Relaxed structures from a DFT study of one He atom in amorphous AlN

They can include metastable forms, forms that only their symmetry keeps from distorting, and reference structures, such as a clean host or a free molecule. Many lattices were held, and may come from another functional. Learned potentials proposed many of the starting structures, and made any amorphous part.

A cell of the film with one added He (54 Al, 1 He and 54 N atoms), relaxed in r2SCAN+rVV10:
109
Lattice="10.9752 -0.1282 -0.0879 -0.1298 10.3361 -0.1407 -0.0897 -0.1391 10.4446" pbc="T T T"
Al 2.866 6.719 0.049
N 5.592 2.516 0.182
N 6.016 5.386 0.202
N 10.5 3.848 0.256
N 10.842 8.035 0.338
Al 0.705 2.558 0.64
Al 7.057 6.812 0.559
N 3.777 8.309 0.707
Al 3.803 2.551 0.865
Al 10.782 9.928 0.903
Al 2.578 9.754 1.139
N 6.392 0.218 1.23
N 8.721 6.098 1.237
Al 7.567 9.304 1.2
N 1.782 5.924 1.254
N 8.441 2.708 1.569
Al 6.734 2.038 1.72
Al 9.388 4.433 1.675
N 3.509 0.993 1.837
Al 0.638 7.185 1.784
Al 5.405 4.913 1.933
N 6.677 7.825 2.082
N 9.126 10.031 2.116
N 3.94 3.726 2.262
Al 4.794 7.892 2.252
N 1.163 9.901 2.397
Al 5.081 0.341 2.574
N 0.503 2.34 2.609
Al 9.47 1.595 2.708
Al 2.829 5.23 2.652
Al 7.81 6.538 2.838
N 4.405 6.227 2.881
Al 2.004 1.225 3.027
N 6.919 4.947 3.307
N 5.898 1.787 3.426
N 9.92 4.633 3.477
N 4.541 9.259 3.49
N 0.524 7.375 3.55
Al 8.817 9.212 3.786
Al 4.365 2.753 3.862
Al 0.503 3.755 3.936
Al 0.638 9.148 3.948
N 8.685 7.353 4.206
N 1.931 4.929 4.287
Al 5.47 5.627 4.333
Al 10.193 6.311 4.288
N 8.683 2.135 4.416
Al 8.34 4.028 4.36
N 2.929 1.438 4.683
Al 5.849 8.846 4.784
N 7.395 9.858 4.839
Al 7.011 1.34 4.863
Al 3.375 9.882 4.874
N 10.258 9.892 4.998
N 4.791 4.102 5.091
Al 1.658 6.928 5.135
N 1.878 8.885 5.302
N 5.946 7.042 5.389
Al 9.991 1.53 5.623
N 0.317 3.026 5.72
Al 3.146 4.657 5.686
Al 7.734 6.744 5.734
N 8.502 4.898 6.077
N -0.003 6.493 6.11
N 4.63 9.352 6.154
Al 1.982 2.122 6.27
N 3.111 6.415 6.318
Al 8.659 9.588 6.269
Al 0.743 9.633 6.512
N 6.198 1.787 6.595
Al -0.116 4.693 6.588
Al 4.615 7.52 6.636
Al 5.187 3.379 6.759
N 3.235 3.271 7.092
N 8.19 7.968 7.057
N 9.236 0.877 7.22
Al 9.89 7.206 7.393
Al 5.304 0.272 7.46
N 1.321 0.883 7.562
Al 8.006 4.615 7.845
Al 7.629 1.51 7.862
Al 2.288 6.166 7.941
N 10.72 8.828 7.859
N 6.065 4.539 7.99
N 0.991 4.765 8.144
He 10.546 2.679 8.195
N 5.266 7.593 8.434
Al 10.588 0.374 8.477
Al 7.005 8.49 8.479
N 6.798 0.014 8.616
N 9.417 5.893 8.729
Al 2.532 3.778 8.763
N 8.003 3.011 8.945
N 2.253 7.648 8.943
N 4.133 0.136 9.009
Al 5.123 5.787 8.975
Al 2.393 0.836 9.155
N 3.407 5.317 9.252
Al 3.854 8.61 9.272
Al 10.804 4.869 9.416
Al 0.806 8.567 9.402
Al 6.363 3.67 9.676
Al 5.672 0.584 10.027
N 2.264 2.508 10.092
N 7.764 8.085 10.095
N 10.277 0.967 10.241
N 1.397 10.07 10.188
Al 9.095 2.404 10.305
Al 9.252 7.012 10.263

A cell of the film with one added He (54 Al, 1 He and 54 N atoms), relaxed in r2SCAN+rVV10:
109
Lattice="10.9752 -0.1282 -0.0879 -0.1298 10.3361 -0.1407 -0.0897 -0.1391 10.4446" pbc="T T T"
Al 2.847 6.72 0.063
N 5.601 2.515 0.18
N 6.026 5.385 0.197
N 10.503 3.847 0.261
N 10.836 8.037 0.336
Al 0.713 2.561 0.639
Al 7.066 6.811 0.553
N 3.782 8.31 0.709
Al 3.812 2.546 0.866
Al 10.79 9.925 0.907
Al 2.578 9.756 1.135
N 6.402 0.217 1.228
N 8.74 6.101 1.236
Al 7.58 9.305 1.196
N 1.781 5.937 1.288
N 8.448 2.705 1.563
Al 6.742 2.036 1.717
Al 9.385 4.426 1.677
N 3.519 0.988 1.839
Al 0.561 7.137 1.791
Al 5.42 4.902 1.927
N 6.7 7.826 2.074
N 9.131 10.032 2.123
Al 4.83 7.895 2.244
N 3.948 3.721 2.262
N 1.165 9.912 2.398
Al 5.094 0.343 2.575
N 0.512 2.35 2.607
Al 9.477 1.596 2.709
Al 2.849 5.228 2.651
Al 7.816 6.535 2.836
N 4.44 6.218 2.86
Al 2.01 1.23 3.027
He 2.696 7.869 3.057
N 6.93 4.939 3.3
N 5.908 1.792 3.423
N 9.916 4.633 3.478
N 4.579 9.266 3.496
N 0.448 7.386 3.555
Al 8.81 9.211 3.797
Al 4.372 2.753 3.862
Al 0.51 3.769 3.926
Al 0.614 9.154 3.941
N 8.658 7.354 4.22
N 1.935 4.952 4.282
Al 5.479 5.626 4.323
Al 10.158 6.306 4.311
N 8.686 2.136 4.415
Al 8.336 4.023 4.355
N 2.938 1.441 4.682
Al 5.857 8.851 4.802
Al 7.015 1.343 4.864
Al 3.382 9.884 4.871
N 7.401 9.865 4.861
N 10.255 9.903 5.006
N 4.79 4.107 5.087
Al 1.625 6.921 5.143
N 1.872 8.883 5.285
N 5.933 7.039 5.395
Al 9.996 1.541 5.623
N 0.327 3.027 5.705
Al 3.147 4.667 5.684
Al 7.718 6.748 5.743
N 8.492 4.896 6.07
N -0.014 6.476 6.125
N 4.623 9.352 6.161
Al 1.987 2.128 6.267
N 3.09 6.417 6.329
Al 8.675 9.602 6.288
Al 10.84 4.539 6.502
Al 0.747 9.64 6.506
N 6.197 1.791 6.594
Al 4.599 7.517 6.639
Al 5.183 3.382 6.756
N 3.236 3.277 7.09
N 8.187 7.975 7.059
N 9.251 0.911 7.228
Al 9.885 7.212 7.392
Al 5.305 0.274 7.461
N 1.333 0.89 7.559
Al 7.995 4.617 7.836
Al 7.632 1.52 7.86
Al 2.267 6.152 7.95
N 10.716 8.841 7.851
N 6.057 4.538 7.99
N 0.969 4.715 8.143
N 5.26 7.589 8.435
Al 10.607 0.412 8.471
Al 7 8.491 8.477
N 6.805 0.018 8.61
N 9.4 5.893 8.718
Al 2.527 3.764 8.765
N 8.012 3.021 8.941
N 2.24 7.638 8.949
N 4.139 0.131 9.012
Al 5.11 5.783 8.979
Al 2.402 0.833 9.157
N 3.389 5.31 9.261
Al 3.849 8.603 9.276
Al 10.754 4.823 9.378
Al 0.797 8.57 9.399
Al 6.367 3.671 9.674
Al 5.678 0.581 10.026
N 2.274 2.5 10.097
N 7.767 8.085 10.088
N 10.287 0.973 10.239
Al 9.254 7.014 10.25
N 1.4 10.068 10.184
Al 9.105 2.404 10.296

A cell of the film with one added He (54 Al, 1 He and 54 N atoms), relaxed in r2SCAN+rVV10:
109
Lattice="10.9752 -0.1282 -0.0879 -0.1298 10.3361 -0.1407 -0.0897 -0.1391 10.4446" pbc="T T T"
Al 2.853 6.708 0.048
N 5.602 2.503 0.178
N 5.989 5.369 0.211
N 10.509 3.88 0.274
N 10.812 8.047 0.329
Al 0.726 2.596 0.646
Al 7.031 6.785 0.585
N 3.778 8.297 0.704
Al 3.817 2.548 0.867
Al 10.808 9.945 0.898
Al 2.588 9.746 1.14
N 6.396 0.208 1.227
N 8.706 6.093 1.247
Al 7.552 9.277 1.209
N 1.783 5.937 1.273
N 8.451 2.707 1.558
Al 6.746 2.027 1.712
Al 9.384 4.437 1.686
N 3.517 0.987 1.834
Al 0.624 7.192 1.779
Al 5.398 4.903 1.948
N 6.67 7.814 2.108
N 9.125 10.031 2.106
N 3.936 3.72 2.268
Al 4.786 7.885 2.259
N 1.17 9.905 2.395
Al 5.088 0.338 2.571
N 0.514 2.35 2.609
Al 9.476 1.596 2.702
Al 2.828 5.234 2.658
N 4.405 6.222 2.894
Al 7.811 6.537 2.854
Al 2.013 1.231 3.022
N 6.92 4.944 3.315
N 5.905 1.786 3.42
N 9.918 4.636 3.483
N 0.513 7.382 3.549
N 4.544 9.259 3.489
Al 8.823 9.22 3.791
Al 4.37 2.75 3.865
Al 0.507 3.761 3.933
Al 0.639 9.153 3.945
N 8.687 7.359 4.217
N 1.93 4.936 4.288
Al 5.474 5.628 4.341
Al 10.192 6.312 4.296
N 8.685 2.138 4.411
Al 8.338 4.028 4.362
N 2.936 1.44 4.679
Al 5.854 8.847 4.786
Al 7.015 1.342 4.861
Al 3.378 9.883 4.868
N 7.403 9.862 4.851
N 10.264 9.907 4.997
N 4.792 4.103 5.091
Al 1.654 6.925 5.132
N 1.882 8.885 5.294
N 5.948 7.043 5.398
Al 9.994 1.543 5.619
N 0.323 3.025 5.709
Al 3.147 4.659 5.683
Al 7.737 6.754 5.744
N 8.506 4.895 6.08
N 0 6.482 6.119
N 4.628 9.352 6.149
Al 1.988 2.132 6.263
N 3.1 6.412 6.321
Al 8.678 9.602 6.286
Al 10.828 4.544 6.498
Al 0.758 9.644 6.506
N 6.199 1.792 6.592
Al 4.6 7.519 6.631
Al 5.186 3.381 6.76
N 3.238 3.275 7.088
N 8.192 7.98 7.069
N 9.256 0.913 7.229
Al 9.898 7.219 7.392
Al 5.299 0.274 7.455
N 1.347 0.898 7.559
Al 8.002 4.619 7.845
N 10.735 8.85 7.838
Al 7.628 1.518 7.859
Al 2.262 6.148 7.936
N 6.063 4.537 7.996
N 0.964 4.711 8.137
N 5.238 7.581 8.426
Al 10.644 0.449 8.458
Al 6.965 8.467 8.475
N 6.787 0.01 8.599
N 9.404 5.901 8.722
Al 2.524 3.761 8.759
N 8.015 3.019 8.945
N 2.23 7.627 8.945
N 4.132 0.125 9.008
Al 5.104 5.777 8.976
Al 2.407 0.836 9.166
N 3.385 5.305 9.245
He 8.85 9.725 9.178
Al 3.833 8.6 9.268
Al 10.766 4.845 9.383
Al 0.793 8.567 9.394
Al 6.365 3.667 9.682
Al 5.672 0.571 10.022
N 2.283 2.506 10.099
N 7.7 8.034 10.102
N 10.35 1.027 10.238
N 1.413 10.053 10.184
Al 9.126 2.426 10.296
Al 9.223 7.002 10.267

A cell of the film with one added He (54 Al, 1 He and 54 N atoms), relaxed in r2SCAN+rVV10:
109
Lattice="10.9752 -0.1282 -0.0879 -0.1298 10.3361 -0.1407 -0.0897 -0.1391 10.4446" pbc="T T T"
Al 2.853 6.708 0.045
N 5.605 2.5 0.174
N 6.001 5.373 0.205
N 10.52 3.888 0.278
N 10.829 8.044 0.341
Al 0.739 2.599 0.644
Al 7.045 6.795 0.565
N 3.776 8.295 0.701
Al 3.821 2.547 0.866
Al 10.818 9.944 0.9
Al 2.59 9.744 1.144
N 6.374 0.198 1.231
N 8.711 6.096 1.239
Al 7.545 9.277 1.222
N 1.789 5.932 1.272
N 8.454 2.699 1.547
Al 6.744 2.02 1.708
Al 9.385 4.439 1.685
N 3.513 0.99 1.837
Al 0.634 7.188 1.786
Al 5.405 4.907 1.942
N 6.668 7.808 2.094
N 9.125 10.031 2.114
N 3.944 3.721 2.265
Al 4.786 7.885 2.253
N 1.173 9.904 2.402
Al 5.08 0.338 2.575
N 0.515 2.349 2.608
Al 9.477 1.596 2.701
Al 2.833 5.231 2.657
Al 7.812 6.536 2.844
N 4.408 6.222 2.889
Al 2.012 1.231 3.025
N 6.922 4.943 3.311
N 5.905 1.784 3.419
N 9.919 4.635 3.482
N 4.538 9.254 3.488
N 0.517 7.38 3.554
Al 8.824 9.22 3.796
Al 4.372 2.751 3.862
Al 0.507 3.76 3.932
Al 0.637 9.151 3.951
N 8.686 7.357 4.21
N 1.931 4.932 4.286
Al 5.473 5.627 4.336
Al 10.192 6.312 4.296
N 8.685 2.137 4.41
Al 8.338 4.027 4.361
N 2.935 1.437 4.681
Al 5.849 8.845 4.785
Al 7.013 1.341 4.858
Al 3.371 9.879 4.87
N 7.398 9.86 4.851
N 10.259 9.903 5.005
N 4.792 4.102 5.089
Al 1.654 6.925 5.136
N 1.874 8.885 5.306
N 5.946 7.041 5.393
Al 9.991 1.541 5.622
N 0.32 3.023 5.709
Al 3.146 4.656 5.681
Al 7.735 6.75 5.736
N 8.506 4.896 6.077
N -0.002 6.483 6.122
N 4.622 9.347 6.147
Al 1.985 2.128 6.265
N 3.102 6.41 6.319
Al 8.666 9.6 6.291
Al 10.831 4.543 6.499
Al 0.744 9.641 6.515
N 6.194 1.791 6.586
Al 4.604 7.515 6.632
Al 5.185 3.38 6.757
N 3.237 3.272 7.086
N 8.188 7.971 7.06
N 9.245 0.91 7.23
Al 5.293 0.27 7.448
Al 9.889 7.217 7.395
N 1.336 0.894 7.561
Al 8.002 4.618 7.842
Al 7.619 1.518 7.854
Al 2.264 6.147 7.934
N 10.709 8.854 7.859
N 6.064 4.534 7.993
N 0.966 4.711 8.137
N 5.247 7.582 8.429
Al 10.624 0.441 8.462
Al 6.983 8.476 8.473
N 6.778 0.006 8.583
N 9.405 5.903 8.725
Al 2.528 3.761 8.757
N 8.019 3.016 8.942
N 2.227 7.628 8.939
N 4.126 0.124 9.001
Al 5.108 5.777 8.974
Al 2.399 0.834 9.166
N 3.388 5.307 9.242
Al 3.833 8.599 9.265
Al 10.772 4.851 9.385
Al 0.792 8.568 9.399
Al 6.369 3.665 9.68
Al 5.659 0.565 10.019
N 2.291 2.507 10.097
N 7.733 8.063 10.097
N 10.374 1.041 10.226
N 1.417 10.05 10.19
He 8.321 0.115 10.304
Al 9.145 2.442 10.288
Al 9.239 7.014 10.267

A cell of the film with one added He (54 Al, 1 He and 54 N atoms), relaxed in r2SCAN+rVV10:
109
Lattice="10.9752 -0.1282 -0.0879 -0.1298 10.3361 -0.1407 -0.0897 -0.1391 10.4446" pbc="T T T"
Al 2.84 6.659 0.08
N 5.585 2.498 0.185
N 5.995 5.37 0.207
N 10.483 3.832 0.258
N 10.814 8.016 0.347
Al 0.695 2.549 0.642
Al 7.037 6.795 0.563
N 3.757 8.273 0.733
Al 3.795 2.531 0.871
Al 10.766 9.909 0.898
Al 2.56 9.73 1.14
N 6.382 0.2 1.233
N 8.7 6.076 1.235
Al 7.554 9.284 1.203
N 1.765 5.881 1.294
N 8.429 2.688 1.563
Al 6.723 2.019 1.722
Al 9.367 4.413 1.675
N 3.497 0.969 1.835
Al 0.607 7.142 1.783
Al 5.39 4.892 1.94
N 6.664 7.807 2.087
N 9.111 10.016 2.118
N 3.928 3.704 2.271
Al 4.781 7.87 2.264
N 1.141 9.9 2.383
Al 5.069 0.323 2.571
N 0.492 2.333 2.606
Al 9.458 1.58 2.708
Al 2.82 5.209 2.675
Al 7.798 6.52 2.838
N 4.396 6.205 2.893
Al 1.992 1.216 3.022
N 6.906 4.928 3.306
N 5.883 1.77 3.427
N 9.902 4.618 3.474
N 0.492 7.359 3.546
N 4.532 9.243 3.488
Al 8.797 9.199 3.79
Al 4.351 2.736 3.871
Al 0.491 3.748 3.928
Al 0.61 9.133 3.919
N 8.667 7.34 4.209
N 1.917 4.92 4.304
Al 5.463 5.608 4.338
Al 10.172 6.293 4.293
N 8.664 2.123 4.415
Al 8.321 4.013 4.357
N 2.918 1.428 4.678
Al 5.837 8.833 4.785
N 7.381 9.847 4.847
Al 6.994 1.327 4.865
Al 3.361 9.868 4.857
N 10.234 9.888 4.993
N 4.776 4.091 5.098
Al 1.633 6.924 5.138
N 1.843 8.89 5.262
N 5.933 7.026 5.393
Al 9.972 1.532 5.623
N 0.303 3.009 5.702
Al 3.134 4.653 5.699
Al 7.72 6.733 5.737
N 8.475 4.885 6.07
N -0.02 6.465 6.115
N 4.622 9.339 6.145
Al 1.965 2.116 6.265
N 3.081 6.415 6.343
Al 8.643 9.587 6.28
Al 10.839 4.527 6.493
Al 0.692 9.649 6.469
N 6.183 1.772 6.599
Al 4.606 7.502 6.639
Al 5.171 3.362 6.764
N 3.222 3.255 7.091
N 8.177 7.96 7.06
N 9.233 0.887 7.226
Al 9.879 7.197 7.389
He 2.628 9.119 7.399
Al 5.295 0.25 7.465
N 1.305 0.887 7.556
Al 7.984 4.603 7.837
N 10.722 8.82 7.844
Al 7.617 1.503 7.864
N 6.048 4.522 7.994
Al 2.258 6.122 7.967
N 0.955 4.688 8.14
N 5.239 7.572 8.443
Al 10.599 0.394 8.469
Al 6.988 8.473 8.483
N 6.793 0 8.615
N 9.389 5.88 8.719
Al 2.51 3.733 8.764
N 7.997 3.004 8.943
N 4.127 0.102 9.028
Al 5.096 5.761 8.98
N 2.209 7.563 9.023
Al 2.386 0.818 9.162
N 3.386 5.263 9.263
Al 3.83 8.565 9.318
Al 10.739 4.804 9.373
Al 0.778 8.534 9.408
Al 6.351 3.656 9.682
Al 5.662 0.565 10.03
N 2.255 2.479 10.103
N 7.745 8.064 10.098
N 10.274 0.956 10.239
N 1.39 10.036 10.174
Al 9.088 2.385 10.297
Al 9.232 6.988 10.263

A cell of the film with one added He (54 Al, 1 He and 54 N atoms), relaxed in r2SCAN+rVV10:
109
Lattice="10.9752 -0.1282 -0.0879 -0.1298 10.3361 -0.1407 -0.0897 -0.1391 10.4446" pbc="T T T"
Al 2.908 6.731 0.071
N 5.604 2.532 0.161
N 10.51 3.851 0.212
N 5.987 5.408 0.177
N 10.833 8.061 0.34
Al 7.048 6.829 0.52
Al 0.715 2.56 0.603
N 3.823 8.337 0.679
Al 3.812 2.575 0.852
Al 10.783 9.936 0.89
Al 2.607 9.765 1.113
N 6.407 0.236 1.211
N 8.697 6.089 1.192
Al 7.579 9.316 1.171
N 1.891 6.047 1.377
N 8.449 2.721 1.542
Al 9.403 4.45 1.637
Al 6.74 2.055 1.701
N 3.524 1.007 1.817
Al 0.728 7.309 1.822
Al 5.416 4.929 1.923
N 6.693 7.843 2.052
N 9.136 10.049 2.097
Al 4.815 7.905 2.24
N 3.948 3.747 2.256
N 1.186 9.877 2.381
Al 5.096 0.353 2.555
N 0.517 2.335 2.562
Al 9.472 1.605 2.683
Al 2.876 5.276 2.698
Al 7.814 6.544 2.797
N 4.456 6.246 2.896
Al 2.019 1.224 2.999
N 6.929 4.948 3.27
N 5.905 1.802 3.406
N 9.933 4.639 3.442
N 4.551 9.274 3.473
N 0.509 7.409 3.58
Al 4.372 2.765 3.844
Al 8.819 9.22 3.763
Al 0.524 3.759 3.873
Al 0.642 9.176 3.96
N 8.68 7.364 4.17
Al 8.336 4.038 4.314
N 1.932 4.939 4.302
Al 5.503 5.627 4.327
Al 10.183 6.317 4.268
N 8.686 2.147 4.386
N 2.938 1.441 4.657
Al 7.017 1.353 4.839
Al 5.855 8.858 4.772
N 7.402 9.873 4.82
Al 3.385 9.893 4.858
N 10.26 9.912 4.985
N 4.797 4.112 5.078
Al 1.647 6.945 5.135
N 1.887 8.905 5.307
N 5.944 7.056 5.377
Al 9.995 1.541 5.588
N 0.336 3 5.64
Al 3.157 4.67 5.686
Al 7.732 6.767 5.697
N 8.442 4.92 6.01
N -0.015 6.484 6.1
N 4.636 9.362 6.139
Al 1.988 2.125 6.238
N 3.096 6.425 6.325
Al 8.668 9.615 6.252
Al -0.06 4.657 6.481
Al 0.75 9.648 6.512
N 6.205 1.796 6.572
Al 4.609 7.527 6.618
Al 5.182 3.375 6.74
N 8.189 7.994 7.022
N 3.24 3.268 7.07
N 9.248 0.92 7.198
Al 5.313 0.283 7.442
Al 9.873 7.213 7.366
N 1.326 0.904 7.55
Al 7.635 1.534 7.838
Al 7.957 4.649 7.775
N 10.716 8.841 7.844
Al 2.246 6.161 7.936
N 6.038 4.537 7.973
N 0.942 4.674 8.067
Al 10.595 0.417 8.446
N 5.261 7.593 8.414
Al 7.009 8.5 8.454
N 6.81 0.032 8.596
Al 2.508 3.76 8.732
N 9.325 5.894 8.668
N 8.029 3.048 8.911
Al 5.087 5.784 8.95
N 4.141 0.143 8.987
N 2.235 7.641 8.955
Al 2.406 0.845 9.14
Al 10.574 4.662 9.175
N 3.36 5.309 9.237
Al 3.852 8.615 9.245
Al 0.798 8.592 9.397
Al 6.371 3.695 9.662
Al 5.678 0.595 10.01
He 0.554 6.054 10.008
N 2.277 2.51 10.076
N 7.775 8.097 10.066
N 10.28 0.973 10.213
Al 9.257 7.007 10.248
N 1.41 10.086 10.179
Al 9.095 2.396 10.284

A cell of the film with one added He (54 Al, 1 He and 54 N atoms), relaxed in r2SCAN+rVV10:
109
Lattice="10.7429 0.1716 0.0752 0.1705 10.4716 0.0191 0.0749 0.0191 10.5014" pbc="T T T"
Al 5.042 0.643 0.094
N 8.469 3.467 0.125
Al 10.511 6.801 0.241
Al 6.94 7.582 0.313
Al 3.67 3.269 0.72
N 5.364 6.711 0.661
N 2.526 7.701 0.716
Al 7.869 0.334 0.842
N 8.454 6.455 0.811
Al 4.263 8.186 0.985
N 10.516 8.626 0.955
Al 2.532 5.949 1.222
N 0.661 5.656 1.411
N 7.481 9.089 1.378
N 5.341 3.692 1.453
N 10.555 2.634 1.702
N 2.195 10.475 1.742
Al 1.446 8.709 1.838
N 5.111 0.664 1.932
Al 8.999 8.161 1.884
Al 8.732 2.999 1.98
N 2.398 3.09 2.103
Al 0.748 3.976 2.056
Al 5.25 5.432 2.084
N 7.715 1.511 2.191
Al 1.289 1.573 2.387
Al 5.933 2.25 2.353
N 4.474 8.691 2.733
He 10.077 10.537 2.747
N 3.529 5.722 2.809
Al 8.229 5.803 2.761
Al 6.176 9.567 2.757
Al 3.802 10.445 2.845
Al 0.39 6.346 3.151
N 9.345 7.148 3.385
N 8.645 4.134 3.476
N 6.495 5.851 3.455
N 1.565 7.811 3.531
Al 2.777 4.199 3.598
Al 3.492 7.35 3.753
N 0.79 4.61 3.872
Al 7.557 1.153 4.049
N 0.861 1.569 4.196
N 6.218 2.469 4.194
N 7.035 9.934 4.319
Al 6.81 4.187 4.361
N 3.751 0.51 4.641
Al 10.167 3.326 4.599
N 8.976 1.818 4.99
N 3.405 3.206 4.996
Al 10.408 0.657 5.096
Al 9.152 7.685 5.149
Al 2.387 1.648 5.205
Al 4.837 2.045 5.248
Al 6.031 6.601 5.165
N 4.548 7.741 5.322
Al 0.985 8.172 5.296
N 10.114 9.333 5.266
Al 0.875 5.225 5.672
N 2.587 5.878 5.774
Al 4.024 9.529 5.792
N 5.832 4.866 5.969
Al 6.833 9.281 5.991
N 10.624 6.932 6.124
N 7.487 7.483 6.109
Al 3.725 4.516 6.242
N 10.704 3.879 6.396
N 2.286 8.913 6.434
Al 3.298 7.257 6.685
Al 8.818 1.648 6.788
Al 9.688 9.73 7.017
N 10.508 0.797 7.054
N 2.37 1.401 7.097
N 5.318 9.755 7.141
N 5.3 2.295 7.202
N 7.929 10.486 7.169
Al 1.229 2.841 7.432
Al 6.398 3.873 7.47
Al 1.613 10.345 7.504
Al 6.094 0.75 7.747
N 8.129 2.985 7.826
N 2.827 3.936 7.784
Al 9.661 4.159 7.923
Al 7.349 6.646 7.87
Al 10.296 7.041 7.976
Al 3.647 2.298 8.167
N 8.965 5.8 8.415
N 3.877 7.237 8.476
N 9.68 8.767 8.573
Al 5.083 8.674 8.659
N 6.368 5.2 8.835
Al 7.966 9.556 8.853
N 0.393 3.402 9.026
N 6.867 8.098 9.016
Al 1.857 4.777 9.125
N 0.938 6.503 9.094
N 1.644 9.71 9.271
Al 2.287 7.844 9.395
Al 7.987 2.143 9.489
N 6.742 0.718 9.641
Al 4.743 5.849 9.602
Al 10.607 9.769 9.91
N 3.678 1.76 9.993
Al 7.998 5.12 9.97
N 9.369 0.852 10.12
N 4.479 9.542 10.187
Al 2.7 0.1 10.37
Al 10.282 2.605 10.407
N 3.256 4.903 10.355

A cell of the film with one added He (54 Al, 1 He and 54 N atoms), relaxed in r2SCAN+rVV10:
109
Lattice="10.7429 0.1716 0.0752 0.1705 10.4716 0.0191 0.0749 0.0191 10.5014" pbc="T T T"
Al 5.047 0.641 0.094
N 8.469 3.464 0.118
Al 10.498 6.804 0.249
Al 6.944 7.583 0.318
Al 3.672 3.269 0.723
N 5.365 6.713 0.662
N 2.522 7.706 0.722
Al 7.891 0.325 0.845
N 8.457 6.456 0.809
Al 4.262 8.187 0.987
N 10.509 8.647 0.971
Al 2.529 5.953 1.224
N 0.658 5.659 1.413
N 7.478 9.088 1.383
N 5.345 3.69 1.46
N 10.558 2.631 1.692
N 2.199 10.476 1.741
Al 1.441 8.718 1.847
N 5.113 0.662 1.932
Al 8.998 8.179 1.909
Al 8.736 2.993 1.97
N 2.396 3.088 2.102
Al 0.746 3.975 2.052
Al 5.249 5.434 2.084
N 7.728 1.499 2.192
Al 1.284 1.569 2.38
Al 5.938 2.242 2.352
Al 8.229 5.795 2.749
N 4.473 8.691 2.736
N 3.528 5.721 2.811
Al 6.175 9.566 2.757
Al 3.803 10.446 2.846
Al 0.389 6.343 3.154
N 9.341 7.138 3.39
N 8.64 4.124 3.451
N 6.496 5.854 3.456
N 1.564 7.809 3.533
Al 2.776 4.195 3.595
Al 3.489 7.349 3.754
N 0.787 4.607 3.872
Al 7.564 1.146 4.048
N 0.857 1.568 4.188
N 6.217 2.458 4.191
Al 6.793 4.18 4.34
N 7.035 9.93 4.319
N 3.747 0.509 4.642
Al 10.177 3.317 4.591
N 8.975 1.824 4.99
N 3.4 3.204 4.996
Al 10.4 0.652 5.076
Al 9.145 7.693 5.147
Al 2.382 1.646 5.205
Al 4.834 2.043 5.248
Al 6.024 6.601 5.169
N 4.544 7.743 5.324
Al 0.984 8.169 5.296
N 10.111 9.331 5.251
Al 0.877 5.224 5.675
He 8.553 5.154 5.834
N 2.585 5.879 5.777
Al 4.021 9.529 5.794
N 5.813 4.86 5.961
Al 6.827 9.282 5.993
N 10.62 6.933 6.125
N 7.481 7.491 6.116
Al 3.731 4.519 6.238
N 10.716 3.873 6.399
N 2.282 8.914 6.435
Al 3.296 7.258 6.688
Al 8.825 1.651 6.787
N 10.51 0.791 7.041
Al 9.686 9.729 7.009
N 2.372 1.401 7.098
N 5.315 9.758 7.143
N 5.302 2.295 7.201
N 7.93 10.488 7.166
Al 1.242 2.849 7.431
Al 6.393 3.875 7.466
Al 1.611 10.347 7.502
Al 6.095 0.75 7.746
N 8.132 2.99 7.822
N 2.836 3.941 7.786
Al 9.674 4.156 7.937
Al 7.352 6.659 7.883
Al 10.298 7.044 7.981
Al 3.652 2.299 8.168
N 8.97 5.801 8.421
N 3.876 7.24 8.479
N 9.681 8.771 8.572
Al 5.083 8.676 8.662
N 6.369 5.204 8.832
Al 7.968 9.562 8.852
N 0.403 3.402 9.029
N 6.869 8.105 9.023
Al 1.863 4.781 9.128
N 0.937 6.508 9.103
N 1.645 9.714 9.271
Al 2.287 7.848 9.399
Al 7.986 2.141 9.483
N 6.744 0.716 9.639
Al 4.743 5.852 9.602
Al 10.609 9.774 9.909
N 3.683 1.761 9.994
Al 8 5.12 9.969
N 9.371 0.854 10.109
N 4.479 9.542 10.19
Al 2.703 0.102 10.37
Al 10.284 2.601 10.4
N 3.259 4.906 10.361
